Relaxed point defects in MoZn3N4 (Pmn21)

Each is one defect in a periodic cell, named by the atoms that it adds and removes. Nearby atoms may have rearranged, and its site needn't be the most stable one. Unless it was free, the lattice is the bulk crystal's, which may come from another functional.

N in place of one Zn atom (Mo8N33Zn23, charge +3), loosely relaxed in r2SCAN:
64
Lattice="6.4993 5.6224 -5.2961 6.4993 -5.6224 -5.2961 -6.4993 5.6224 -5.2961" pbc="T T T"
N 8.026 3.782 -13.88
N 4.934 3.711 -13.828
Mo 6.475 4.667 -13.247
N 6.525 4.698 -11.358
N 1.698 1.817 -11.291
N 4.701 1.827 -11.182
N 8.18 1.843 -11.199
N 3.227 4.823 -11.217
N 1.677 7.469 -11.212
Zn 6.472 0.968 -10.592
Mo 9.728 0.969 -10.585
Zn 1.679 3.707 -10.609
Zn 4.863 3.773 -10.621
Zn 8.112 3.751 -10.552
Zn 0.049 6.49 -10.579
Mo 3.192 6.583 -10.601
Zn 1.594 9.384 -10.587
Mo 3.159 1.046 -10.541
N 7.992 -1.83 -8.651
N 9.713 0.952 -8.743
N 3.218 6.584 -8.741
N -0.153 0.693 -8.624
N 6.465 0.797 -8.569
N 4.996 3.793 -8.587
N 4.912 -1.786 -8.54
N 2.959 1.403 -8.51
N -1.535 3.796 -8.521
N 8.064 3.808 -8.532
N 0.041 6.289 -8.542
N 1.684 3.423 -8.449
Zn 9.739 -0.962 -7.973
Zn -1.612 7.438 -7.962
Zn 3.181 -1.047 -7.891
Mo 6.481 -0.958 -7.944
Zn -1.634 1.832 -7.939
Zn 5.009 1.935 -7.9
Zn 8.109 1.872 -7.944
Mo 0.012 4.567 -7.896
Zn -3.263 4.732 -7.914
Mo 6.518 4.688 -7.947
Zn 3.403 4.783 -7.914
Zn 1.602 7.499 -7.924
N 2.157 2.272 -7.832
N 1.973 2.112 -6.516
N 6.54 -1.021 -6.075
N -0.091 4.676 -6.092
N 6.474 4.65 -6.11
N 4.762 -3.769 -5.905
N 3.278 -0.784 -5.917
N 4.845 1.782 -5.898
N -1.781 1.881 -5.924
N 3.265 4.826 -5.927
N -3.292 4.919 -5.817
Mo 3.293 0.959 -5.405
Zn 6.45 -4.711 -5.301
Zn 4.892 -1.884 -5.273
Zn -1.707 3.768 -5.256
Zn 1.625 3.841 -5.349
Zn -0.296 0.808 -5.232
Zn 4.866 3.761 -5.237
N 3.225 0.978 -3.564
N -0.019 0.841 -3.277
Zn 1.591 1.892 -2.752
Zn -1.646 1.896 -2.626

N in place of one Zn atom (Mo8N33Zn23, charge -1), loosely relaxed in r2SCAN:
64
Lattice="6.4993 5.6224 -5.2961 6.4993 -5.6224 -5.2961 -6.4993 5.6224 -5.2961" pbc="T T T"
N 8.064 3.799 -13.859
N 4.957 3.782 -13.846
Zn 3.267 4.638 -13.203
Mo 6.512 4.665 -13.207
N 6.523 4.607 -11.335
N 4.876 1.798 -11.212
N 8.278 1.783 -11.207
N 1.93 1.921 -11.249
N 3.273 4.828 -11.188
N 1.75 7.472 -11.181
Zn 6.569 0.945 -10.589
Mo 3.293 0.959 -10.595
Zn 1.641 3.739 -10.573
Zn 4.887 3.704 -10.608
Zn 8.159 3.677 -10.615
Zn 0.041 6.599 -10.586
Mo 3.27 6.576 -10.572
Zn 1.631 9.444 -10.572
Mo 9.784 0.791 -10.492
N 9.737 0.932 -8.659
N 3.26 0.994 -8.72
N 3.273 6.582 -8.705
N 4.972 -1.767 -8.585
N 8.038 -1.844 -8.557
N -1.529 3.772 -8.58
N 1.545 3.8 -8.56
N 4.951 3.766 -8.595
N 8.074 3.763 -8.6
N 0.027 6.421 -8.56
N 6.537 0.816 -8.543
N 0.001 0.782 -8.332
Zn 3.241 -0.894 -7.97
Zn 1.624 1.868 -7.984
Mo 6.512 4.613 -7.98
Mo 6.529 -0.934 -7.948
Zn -1.601 1.871 -7.917
Zn 4.888 1.869 -7.934
Zn 8.133 1.899 -7.903
Mo 0.014 4.67 -7.944
Zn 3.276 4.67 -7.949
Zn -1.605 7.495 -7.928
Zn 1.65 7.521 -7.9
N 6.492 4.457 -6.202
N 4.65 -3.568 -6.05
N 6.547 -0.939 -6.086
N 0.016 4.649 -6.096
N -3.25 4.812 -5.951
N 3.239 -0.798 -5.931
N -1.693 1.843 -5.869
N 1.718 1.823 -5.916
N 4.801 1.81 -5.905
N 3.228 4.724 -5.928
N 5.301 -4.462 -5.463
Zn 4.896 -1.634 -5.26
Zn 0.03 0.873 -5.299
Mo 3.249 0.959 -5.295
Zn 1.6 3.702 -5.284
Zn 4.899 3.733 -5.264
Zn -1.648 3.795 -5.328
N 3.266 0.956 -3.448
N 0.023 0.812 -3.241
Zn -1.549 1.925 -2.923
Zn 3.241 -0.946 -2.655
Zn 1.607 1.836 -2.6

N in place of one Zn atom (Mo8N33Zn23, charge -3), loosely relaxed in r2SCAN:
64
Lattice="6.4993 5.6224 -5.2961 6.4993 -5.6224 -5.2961 -6.4993 5.6224 -5.2961" pbc="T T T"
N 4.962 3.786 -13.85
N 8.077 3.779 -13.852
Mo 6.525 4.657 -13.189
N 1.94 1.936 -11.26
N 6.516 4.6 -11.315
N 4.874 1.787 -11.209
N 8.283 1.781 -11.205
N 3.266 4.806 -11.218
N 1.739 7.467 -11.196
Mo 3.284 0.962 -10.599
Zn 6.609 0.954 -10.6
Zn 4.866 3.703 -10.61
Zn 8.182 3.652 -10.633
Zn 1.618 3.755 -10.589
Zn 0.027 6.609 -10.586
Mo 3.272 6.565 -10.618
Zn 1.649 9.408 -10.564
Mo 9.941 0.841 -10.502
N 3.258 6.546 -8.775
N 3.251 1.002 -8.723
N 4.968 -1.755 -8.623
N 8.014 -1.846 -8.552
N 6.502 0.821 -8.551
N 9.707 0.947 -8.615
N -1.536 3.799 -8.581
N 1.534 3.794 -8.577
N 4.932 3.766 -8.6
N 8.068 3.779 -8.62
N 0.024 6.435 -8.564
N 0.045 0.76 -8.3
Zn 9.753 -0.954 -7.952
Zn 3.249 -0.902 -7.97
Mo 6.501 -0.93 -7.951
Zn -1.602 1.84 -8.007
Zn 1.625 1.88 -7.955
Mo 6.504 4.612 -7.98
Mo 0.002 4.676 -7.959
Zn 4.882 1.878 -7.926
Zn 8.12 1.891 -7.937
Zn 3.262 4.676 -7.922
Zn -1.606 7.499 -7.929
Zn 1.684 7.49 -7.868
N 4.553 -3.414 -6.157
N 6.533 4.396 -6.22
N 6.519 -0.91 -6.086
N 0.001 4.654 -6.112
N -3.25 4.809 -5.951
N 3.199 -0.731 -5.941
N -1.682 1.836 -5.909
N 1.697 1.849 -5.898
N 4.796 1.835 -5.902
N 3.222 4.708 -5.929
N 5.23 -4.45 -5.437
Zn 4.85 -1.702 -5.292
Zn 0.012 0.88 -5.283
Mo 3.24 0.993 -5.284
Zn -1.64 3.761 -5.347
Zn 1.619 3.757 -5.283
Zn 4.892 3.79 -5.285
N 3.251 0.963 -3.427
N -0.009 0.816 -3.236
Zn -1.607 1.911 -2.769
Zn 3.231 -0.944 -2.659
Zn 1.568 1.837 -2.604

N in place of one Zn atom (Mo8N33Zn23, charge -5), loosely relaxed in r2SCAN:
64
Lattice="6.4993 5.6224 -5.2961 6.4993 -5.6224 -5.2961 -6.4993 5.6224 -5.2961" pbc="T T T"
N 7.991 3.867 -13.932
N 4.878 3.664 -13.763
Mo 6.426 4.85 -13.407
N 6.431 4.595 -11.45
N 1.896 1.917 -11.276
N 1.713 7.473 -11.252
N 4.843 1.726 -11.168
N 8.316 1.744 -11.161
N 3.235 4.824 -11.21
Zn 8.1 3.628 -10.745
Zn 4.865 3.699 -10.703
Mo 3.25 0.949 -10.595
Zn 6.65 0.981 -10.603
Zn 1.614 3.749 -10.615
Zn 0.041 6.597 -10.59
Mo 3.243 6.594 -10.629
Zn 1.606 9.393 -10.621
Mo 10.386 0.779 -10.442
N 11.914 0.091 -9.765
N 3.222 6.619 -8.792
N 3.264 1.004 -8.718
N 4.898 3.759 -8.685
N 8.075 3.805 -8.709
N 4.94 -1.759 -8.595
N 8.006 -1.813 -8.556
N 9.752 1.034 -8.59
N 1.551 3.841 -8.607
N -1.539 3.856 -8.597
N 0.045 6.439 -8.572
N 6.485 0.823 -8.539
Mo 6.491 4.602 -8.101
Zn 3.189 -0.908 -7.971
Zn 9.768 -0.898 -7.969
N 0.129 1.031 -7.974
Zn 8.13 1.918 -8.043
Mo 0.014 4.691 -7.96
Zn 3.271 4.749 -7.966
Mo 6.484 -0.923 -7.946
Zn -1.614 1.941 -7.91
Zn 4.888 1.911 -7.929
Zn 1.77 1.997 -7.872
Zn -1.579 7.453 -7.875
Zn 1.678 7.556 -7.794
N 6.528 4.3 -6.373
N 4.612 -3.509 -6.151
N 6.492 -0.925 -6.085
N -0.004 4.653 -6.112
N 3.185 -0.738 -5.953
N 3.274 4.735 -6.019
N -3.273 4.798 -5.957
N 4.818 1.796 -5.909
N -1.711 1.882 -5.843
N 1.767 1.913 -5.813
Zn 0.026 0.849 -5.408
Zn 4.813 -1.805 -5.317
Mo 3.266 0.978 -5.262
Zn -1.645 3.8 -5.311
Zn 4.877 3.761 -5.261
Zn 1.688 3.867 -5.287
N 3.27 0.937 -3.407
N 0.004 0.83 -3.31
Zn 3.21 -0.954 -2.671
Zn -1.584 1.884 -2.737
Zn 1.581 1.85 -2.649

N in place of one Zn atom (Mo8N33Zn23, charge +2, atomic moments summing to 0.8 μB), loosely relaxed in r2SCAN:
64
Lattice="6.4993 5.6224 -5.2961 6.4993 -5.6224 -5.2961 -6.4993 5.6224 -5.2961" pbc="T T T"
N 8.022 3.777 -13.882
N 4.93 3.702 -13.836
Mo 6.466 4.657 -13.25
N 6.518 4.687 -11.364
N 1.696 1.826 -11.281
N 4.707 1.822 -11.179
N 8.182 1.838 -11.198
N 3.227 4.819 -11.213
N 1.695 7.467 -11.211
Zn 6.466 0.967 -10.591
Mo 9.731 0.969 -10.583
Zn 1.671 3.712 -10.579
Zn 4.868 3.763 -10.617
Zn 8.12 3.756 -10.564
Zn 0.052 6.5 -10.576
Mo 3.214 6.58 -10.598
Zn 1.601 9.385 -10.591
Mo 3.148 1.045 -10.518
N 9.715 0.952 -8.738
N 3.226 6.581 -8.741
N 7.99 -1.825 -8.646
N -0.162 0.683 -8.627
N 6.459 0.807 -8.559
N 4.994 3.805 -8.583
N 4.909 -1.779 -8.537
N 2.968 1.381 -8.53
N -1.541 3.797 -8.521
N 8.064 3.811 -8.538
N 0.05 6.289 -8.541
N 1.679 3.447 -8.418
Zn 9.74 -0.963 -7.969
Mo 6.517 4.696 -7.958
Zn 3.17 -0.999 -7.905
Mo 6.48 -0.951 -7.942
Zn -1.629 1.844 -7.945
Zn 4.947 1.924 -7.917
Zn 8.105 1.876 -7.944
Mo 0.023 4.557 -7.895
Zn -3.259 4.746 -7.913
Zn 3.348 4.747 -7.926
Zn -1.612 7.427 -7.943
Zn 1.605 7.494 -7.925
N 2.1 2.226 -7.828
N 1.955 2.06 -6.469
N 6.54 -1.016 -6.073
N -0.072 4.665 -6.085
N 6.481 4.66 -6.117
N 4.764 -3.764 -5.909
N 3.272 -0.778 -5.926
N 4.862 1.788 -5.903
N -1.762 1.876 -5.924
N 3.272 4.834 -5.921
N -3.289 4.913 -5.814
Mo 3.289 0.981 -5.407
Zn 1.641 3.807 -5.35
Zn 6.452 -4.706 -5.3
Zn 4.878 -1.87 -5.275
Zn -0.206 0.848 -5.288
Zn -1.704 3.769 -5.26
Zn 4.875 3.756 -5.253
N 3.217 0.994 -3.558
N -0.015 0.846 -3.302
Zn 1.589 1.897 -2.737
Zn -1.641 1.894 -2.635

N in place of one Zn atom (Mo8N33Zn23, charge -2, atomic moments summing to 0.7 μB), loosely relaxed in r2SCAN:
64
Lattice="6.4993 5.6224 -5.2961 6.4993 -5.6224 -5.2961 -6.4993 5.6224 -5.2961" pbc="T T T"
N 4.954 3.793 -13.85
N 8.069 3.797 -13.859
Zn 3.254 4.661 -13.229
Mo 6.518 4.668 -13.195
N 1.945 1.938 -11.265
N 6.516 4.605 -11.32
N 4.876 1.793 -11.214
N 8.27 1.789 -11.216
N 3.267 4.821 -11.208
N 1.739 7.468 -11.192
Zn 6.585 0.946 -10.599
Mo 3.287 0.964 -10.602
Zn 4.87 3.706 -10.613
Zn 8.173 3.675 -10.636
Zn 1.63 3.751 -10.585
Zn 0.025 6.602 -10.59
Mo 3.267 6.572 -10.597
Zn 1.645 9.424 -10.573
Mo 9.825 0.825 -10.505
N 9.715 0.949 -8.652
N 3.256 1.001 -8.725
N 3.258 6.567 -8.746
N 4.971 -1.772 -8.603
N 8.024 -1.843 -8.555
N 6.52 0.817 -8.551
N -1.532 3.789 -8.584
N 1.537 3.797 -8.572
N 4.939 3.767 -8.602
N 8.073 3.773 -8.622
N 0.022 6.431 -8.565
N 0.023 0.774 -8.302
Zn 3.248 -0.896 -7.976
Zn -1.601 1.862 -7.965
Zn 1.624 1.873 -7.968
Mo 6.508 4.613 -7.986
Mo 0.007 4.675 -7.955
Mo 6.51 -0.933 -7.948
Zn 4.887 1.876 -7.932
Zn 8.119 1.904 -7.916
Zn 3.267 4.675 -7.948
Zn -1.607 7.502 -7.932
Zn 1.659 7.514 -7.898
N 6.52 4.412 -6.222
N 4.569 -3.5 -6.106
N 6.522 -0.929 -6.086
N 0.01 4.649 -6.106
N -3.246 4.812 -5.954
N 3.221 -0.755 -5.943
N -1.694 1.839 -5.899
N 1.705 1.84 -5.906
N 4.795 1.837 -5.905
N 3.22 4.734 -5.938
N 5.257 -4.457 -5.428
Zn 4.859 -1.703 -5.29
Zn 0.015 0.879 -5.286
Mo 3.244 0.98 -5.293
Zn 1.61 3.73 -5.281
Zn -1.643 3.772 -5.335
Zn 4.9 3.778 -5.275
N 3.259 0.961 -3.441
N -0.001 0.818 -3.237
Zn -1.59 1.912 -2.793
Zn 3.236 -0.943 -2.661
Zn 1.585 1.835 -2.609

N in place of one Zn atom (Mo8N33Zn23, charge -4, atomic moments summing to 0.7 μB), loosely relaxed in r2SCAN:
64
Lattice="6.4993 5.6224 -5.2961 6.4993 -5.6224 -5.2961 -6.4993 5.6224 -5.2961" pbc="T T T"
N 5.401 5.674 -14.98
N 7.972 3.845 -13.932
N 4.847 3.637 -13.764
Mo 6.387 4.807 -13.418
N 6.457 4.639 -11.48
N 1.923 1.929 -11.282
N 4.876 1.747 -11.163
N 3.243 4.839 -11.211
N 1.717 7.472 -11.238
N 8.359 1.734 -11.149
Zn 8.124 3.641 -10.743
Zn 4.876 3.725 -10.714
Mo 3.273 0.957 -10.601
Zn 6.666 0.973 -10.597
Zn 1.626 3.753 -10.608
Zn 0.034 6.6 -10.586
Mo 3.249 6.601 -10.613
Zn 1.617 9.4 -10.62
Mo 10.254 0.807 -10.465
N 3.243 6.62 -8.769
N 3.259 0.996 -8.724
N 4.914 3.763 -8.692
N 8.075 3.8 -8.716
N 4.937 -1.774 -8.578
N 8.003 -1.817 -8.563
N 9.718 1.04 -8.604
N 1.561 3.841 -8.598
N -1.533 3.868 -8.582
N 0.052 6.444 -8.562
N 6.483 0.819 -8.542
N 0.079 1.04 -8.12
Mo 6.497 4.608 -8.099
Zn 3.178 -0.912 -7.985
Zn 9.743 -0.896 -7.966
Zn 8.105 1.926 -8.007
Zn 3.287 4.732 -7.983
Mo 6.483 -0.925 -7.943
Zn 4.882 1.907 -7.944
Zn -1.646 1.956 -7.911
Zn 1.736 1.969 -7.906
Mo 0.024 4.693 -7.949
Zn -1.593 7.423 -7.875
Zn 1.676 7.55 -7.808
N 6.538 4.321 -6.368
N 4.653 -3.547 -6.076
N 6.504 -0.925 -6.083
N 0.017 4.652 -6.1
N 3.21 -0.756 -5.959
N -3.264 4.806 -5.959
N 3.279 4.764 -6.012
N 4.81 1.822 -5.915
N -1.712 1.886 -5.855
N 1.751 1.891 -5.849
Zn 0.016 0.878 -5.374
Zn 4.843 -1.791 -5.298
Mo 3.261 0.971 -5.284
Zn -1.638 3.805 -5.301
Zn 1.691 3.831 -5.289
Zn 4.905 3.76 -5.262
N 3.261 0.935 -3.435
N 0.005 0.837 -3.303
Zn 3.208 -0.95 -2.672
Zn -1.578 1.884 -2.703
Zn 1.588 1.852 -2.647

N in place of one Mo atom (Mo7N33Zn24, charge +1, atomic moments summing to 1.5 μB), loosely relaxed in r2SCAN:
64
Lattice="6.4993 5.6224 -5.2961 6.4993 -5.6224 -5.2961 -6.4993 5.6224 -5.2961" pbc="T T T"
N 7.995 3.692 -13.818
N 4.947 3.758 -13.849
Mo 6.484 4.636 -13.225
N 6.496 4.651 -11.375
N 1.7 1.823 -11.219
N 4.76 1.835 -11.204
N 8.222 1.84 -11.176
N 3.252 4.834 -11.23
N 1.648 7.418 -11.161
Zn 6.494 0.938 -10.674
Mo 3.241 0.931 -10.584
Mo 9.771 1.003 -10.557
Zn 1.638 3.753 -10.632
Zn 4.854 3.754 -10.576
Zn 8.136 3.757 -10.573
Mo 3.223 6.583 -10.575
Zn 1.599 9.345 -10.557
Zn -0.044 6.438 -10.516
N 8.026 -1.805 -8.678
N 3.249 0.904 -8.732
N 9.803 1.046 -8.698
N 1.932 3.559 -8.683
N 3.225 6.585 -8.717
N 4.968 -1.828 -8.63
N 6.504 0.8 -8.631
N -0.022 0.782 -8.547
N 5.017 3.768 -8.55
N 8.068 3.791 -8.538
N -1.32 4.043 -8.417
N -0.117 6.095 -8.428
Mo 6.501 -0.951 -8.006
Zn 9.74 -0.893 -7.984
Zn 3.231 -1.01 -7.942
Zn 1.575 1.818 -7.945
Zn 4.89 1.844 -7.945
Zn 8.104 1.864 -7.915
Zn -1.524 2.004 -7.894
Zn 3.31 4.713 -7.94
Mo 6.52 4.672 -7.924
Zn 1.528 7.334 -7.896
Zn -1.686 7.497 -7.919
N -0.488 4.947 -7.783
N -0.172 4.765 -6.471
N 6.541 -0.991 -6.142
N 6.488 4.663 -6.067
N 4.793 -3.705 -5.87
N 3.271 -0.804 -5.895
N -1.738 1.834 -5.896
N 1.678 1.843 -5.921
N 4.787 1.811 -5.897
N -3.284 4.805 -5.909
N 3.248 4.861 -5.902
Zn 1.606 3.794 -5.458
Zn -1.631 3.764 -5.376
Zn 6.485 -4.681 -5.294
Zn -0.031 0.929 -5.278
Mo 3.232 0.958 -5.3
Zn 4.852 3.746 -5.295
Zn 4.948 -1.775 -5.195
N 3.224 0.969 -3.44
N -0.026 0.808 -3.249
Zn 1.581 1.91 -2.678
Zn 3.224 -0.897 -2.634
Zn -1.638 1.896 -2.621

N in place of one Mo atom (Mo7N33Zn24, charge +3), loosely relaxed in r2SCAN:
64
Lattice="6.4993 5.6224 -5.2961 6.4993 -5.6224 -5.2961 -6.4993 5.6224 -5.2961" pbc="T T T"
N 8.013 3.694 -13.816
N 4.952 3.764 -13.848
Mo 6.489 4.637 -13.224
N 6.493 4.653 -11.375
N 1.683 1.821 -11.241
N 4.758 1.837 -11.202
N 8.201 1.837 -11.175
N 3.245 4.844 -11.239
N 1.657 7.433 -11.157
Zn 6.477 0.95 -10.661
Mo 3.22 0.969 -10.588
Mo 9.765 1.001 -10.573
Zn 1.62 3.757 -10.58
Zn 4.85 3.767 -10.592
Zn 8.139 3.761 -10.579
Mo 3.227 6.579 -10.579
Zn 1.605 9.352 -10.558
Zn -0.025 6.444 -10.549
N 8.016 -1.801 -8.686
N 3.251 0.925 -8.71
N 9.795 1.042 -8.707
N 1.955 3.533 -8.698
N 3.224 6.545 -8.712
N 4.95 -1.828 -8.617
N 6.508 0.799 -8.626
N 5.015 3.758 -8.56
N -0.014 0.782 -8.548
N 8.064 3.795 -8.53
N -1.327 4.049 -8.403
N -0.103 6.073 -8.418
Mo 6.5 -0.957 -8.007
Zn 9.735 -0.894 -8.003
Zn 3.296 4.656 -7.95
Zn 3.225 -0.998 -7.929
Zn 1.583 1.827 -7.937
Zn 4.904 1.84 -7.937
Zn 8.106 1.862 -7.914
Zn -1.52 1.969 -7.896
Mo 6.519 4.676 -7.923
Zn 1.554 7.357 -7.901
Zn -1.688 7.507 -7.921
N -0.487 4.933 -7.787
N -0.163 4.751 -6.481
N 6.558 -1.001 -6.137
N 6.494 4.671 -6.067
N 4.788 -3.708 -5.866
N 3.272 -0.804 -5.881
N -1.733 1.846 -5.892
N 1.686 1.833 -5.906
N 4.8 1.812 -5.887
N -3.271 4.834 -5.902
N 3.255 4.857 -5.909
Zn 1.607 3.789 -5.48
Zn -1.655 3.763 -5.359
Zn 6.482 -4.68 -5.293
Zn -0.027 0.928 -5.284
Mo 3.24 0.963 -5.29
Zn 4.857 3.748 -5.294
Zn 4.939 -1.776 -5.217
N 3.23 0.97 -3.428
N -0.04 0.81 -3.248
Zn 1.571 1.911 -2.697
Zn 3.215 -0.884 -2.628
Zn -1.647 1.892 -2.625

N in place of one Mo atom (Mo7N33Zn24, charge +2, atomic moments summing to 0.7 μB), loosely relaxed in r2SCAN:
64
Lattice="6.4993 5.6224 -5.2961 6.4993 -5.6224 -5.2961 -6.4993 5.6224 -5.2961" pbc="T T T"
N 8.003 3.7 -13.826
N 4.948 3.757 -13.848
Mo 6.485 4.633 -13.228
N 6.496 4.648 -11.379
N 1.7 1.828 -11.211
N 4.771 1.824 -11.198
N 8.206 1.832 -11.184
N 3.256 4.833 -11.225
N 1.657 7.423 -11.163
Zn 1.646 3.749 -10.664
Mo 3.239 0.94 -10.582
Zn 6.49 0.956 -10.64
Mo 9.765 0.997 -10.569
Zn 4.864 3.754 -10.57
Zn 8.131 3.755 -10.572
Zn -0.028 6.452 -10.556
Mo 3.229 6.586 -10.582
Zn 1.602 9.351 -10.563
N 8.028 -1.805 -8.667
N 3.25 0.919 -8.736
N 9.789 1.043 -8.713
N 1.909 3.569 -8.677
N 3.223 6.595 -8.727
N 4.966 -1.82 -8.621
N -0.021 0.781 -8.554
N 6.5 0.802 -8.615
N 5.003 3.778 -8.544
N 8.062 3.794 -8.542
N -1.313 4.057 -8.408
N -0.114 6.07 -8.407
Mo 6.502 -0.951 -7.998
Zn 9.743 -0.889 -7.981
Zn 3.228 -0.989 -7.934
Zn 1.565 1.809 -7.942
Zn 4.885 1.86 -7.936
Zn 8.105 1.872 -7.92
Zn -1.538 1.951 -7.903
Zn 3.309 4.734 -7.941
Mo 6.514 4.672 -7.925
Zn 1.572 7.381 -7.898
Zn -1.714 7.505 -7.906
N -0.492 4.938 -7.792
N -0.158 4.75 -6.517
N 6.54 -0.988 -6.129
N 6.489 4.663 -6.068
N 4.789 -3.717 -5.873
N 3.273 -0.809 -5.882
N -1.732 1.843 -5.906
N 1.679 1.832 -5.926
N 4.792 1.806 -5.883
N -3.266 4.804 -5.911
N 3.243 4.851 -5.911
Zn 1.651 3.755 -5.418
Zn 6.484 -4.684 -5.294
Zn -0.031 0.919 -5.277
Mo 3.232 0.955 -5.295
Zn -1.653 3.748 -5.349
Zn 4.86 3.747 -5.293
Zn 4.947 -1.793 -5.233
N 3.218 0.971 -3.435
N -0.034 0.812 -3.248
Zn 1.572 1.902 -2.675
Zn 3.206 -0.889 -2.634
Zn -1.639 1.902 -2.624

Zn in place of one N atom (Mo8N31Zn25, charge +1), loosely relaxed in r2SCAN:
64
Lattice="6.4993 5.6224 -5.2961 6.4993 -5.6224 -5.2961 -6.4993 5.6224 -5.2961" pbc="T T T"
N 4.965 3.804 -13.855
N 8.029 3.804 -13.856
Zn 3.274 4.696 -13.222
Mo 6.497 4.677 -13.228
N 6.497 4.664 -11.371
N 1.713 1.807 -11.19
N 4.782 1.85 -11.216
N 8.212 1.85 -11.215
N 3.237 4.814 -11.214
N 1.722 7.468 -11.197
Zn 1.628 3.738 -10.713
Zn -0.003 0.93 -10.567
Mo 3.255 0.946 -10.584
Mo 9.739 0.944 -10.584
Zn 4.849 3.789 -10.582
Zn 8.145 3.789 -10.581
Mo 3.239 6.559 -10.579
Zn 1.608 9.384 -10.579
Zn 6.497 1.323 -10.406
N 3.253 0.957 -8.746
N 9.741 0.956 -8.746
N 3.239 6.573 -8.732
N -1.602 3.747 -8.578
N 1.594 3.748 -8.581
N 4.964 3.792 -8.564
N 8.028 3.79 -8.564
Mo -0.005 4.675 -8.64
N -0.004 6.512 -8.585
N 4.894 -1.888 -8.474
N 8.099 -1.887 -8.477
N -0.002 0.811 -8.549
N 6.497 0.885 -8.507
Mo 6.497 -0.956 -8.111
Zn 3.22 -0.925 -7.926
Zn -1.613 1.862 -7.934
Zn 1.609 1.863 -7.935
Zn 4.851 1.89 -7.913
Zn 8.143 1.888 -7.912
Zn 3.248 4.674 -7.944
Mo 6.497 4.665 -7.938
Zn -1.624 7.506 -7.948
Zn 1.616 7.506 -7.948
N 6.496 -0.96 -6.257
Zn -0.004 4.71 -6.172
N 6.497 4.669 -6.081
N 4.781 -3.816 -5.895
N 3.257 -0.808 -5.917
N -1.723 1.817 -5.909
N 1.716 1.817 -5.91
N 4.773 1.846 -5.902
N -3.234 4.803 -5.918
N 3.23 4.802 -5.918
Zn 4.865 -1.884 -5.418
Zn 6.497 0.952 -5.424
Zn -0.003 0.941 -5.289
Mo 3.255 0.938 -5.283
Zn 4.887 3.761 -5.281
Zn -1.873 3.619 -5.106
Zn 1.867 3.619 -5.108
N 3.252 0.95 -3.436
N -0.003 0.794 -3.269
Zn 3.242 -0.948 -2.647
Zn -1.617 1.814 -2.614
Zn 1.61 1.816 -2.614

Zn in place of one N atom (Mo8N31Zn25, charge +5), loosely relaxed in r2SCAN:
64
Lattice="6.4993 5.6224 -5.2961 6.4993 -5.6224 -5.2961 -6.4993 5.6224 -5.2961" pbc="T T T"
N 5.028 3.8 -13.823
N 8.059 3.797 -13.824
Zn 3.316 4.691 -13.198
Mo 6.55 4.67 -13.206
N 6.544 4.56 -11.342
N 1.752 1.835 -11.152
N 4.839 1.771 -11.249
N 8.262 1.802 -11.226
N 3.336 4.833 -11.188
N 1.761 7.44 -11.199
Zn 1.668 3.821 -10.703
Mo 3.31 0.912 -10.623
Zn 6.549 0.97 -10.592
Mo 9.803 0.955 -10.61
Zn 0.025 6.591 -10.604
Mo 3.289 6.585 -10.585
Zn 4.856 3.641 -10.547
Zn 8.171 3.682 -10.523
Zn 1.669 9.35 -10.549
N 3.329 0.917 -8.75
N 9.737 0.922 -8.761
N 3.296 6.583 -8.752
N 6.53 0.774 -8.591
Zn 1.674 1.924 -8.569
N -1.503 3.823 -8.6
N 1.576 3.863 -8.638
N 0.01 6.474 -8.575
N 8.102 -1.873 -8.488
N 4.976 -1.827 -8.514
N 0.03 0.872 -8.465
N 5.01 3.749 -8.524
N 8.062 3.749 -8.515
Zn -1.697 1.877 -8.068
Mo 0.025 4.715 -8.044
Zn 3.312 4.685 -7.958
Zn -1.598 7.509 -7.959
Mo 6.517 -0.952 -7.928
Zn 3.269 -0.94 -7.93
Zn 4.925 1.834 -7.942
Zn 8.141 1.827 -7.921
Mo 6.537 4.593 -7.85
Zn 1.661 7.493 -7.947
Zn 0.267 2.43 -6.42
N 6.491 -0.908 -6.084
N 0.06 4.462 -6.128
N 6.532 4.612 -6.004
N 4.836 -3.766 -5.889
N 3.236 -0.746 -5.883
N 4.722 1.79 -5.898
N -1.596 1.858 -5.932
N -3.24 4.793 -5.948
N 3.328 4.8 -5.936
Zn 6.507 -4.714 -5.332
Zn 4.883 -1.856 -5.325
Mo 3.197 0.978 -5.315
Zn 4.9 3.732 -5.244
Zn -1.701 3.816 -5.196
Zn 1.748 4.102 -5.085
Zn -0.313 0.515 -5.007
N 3.278 0.948 -3.519
N 0.034 0.77 -3.137
Zn 3.265 -0.97 -2.661
Zn -1.594 1.886 -2.612
Zn 1.626 1.854 -2.6
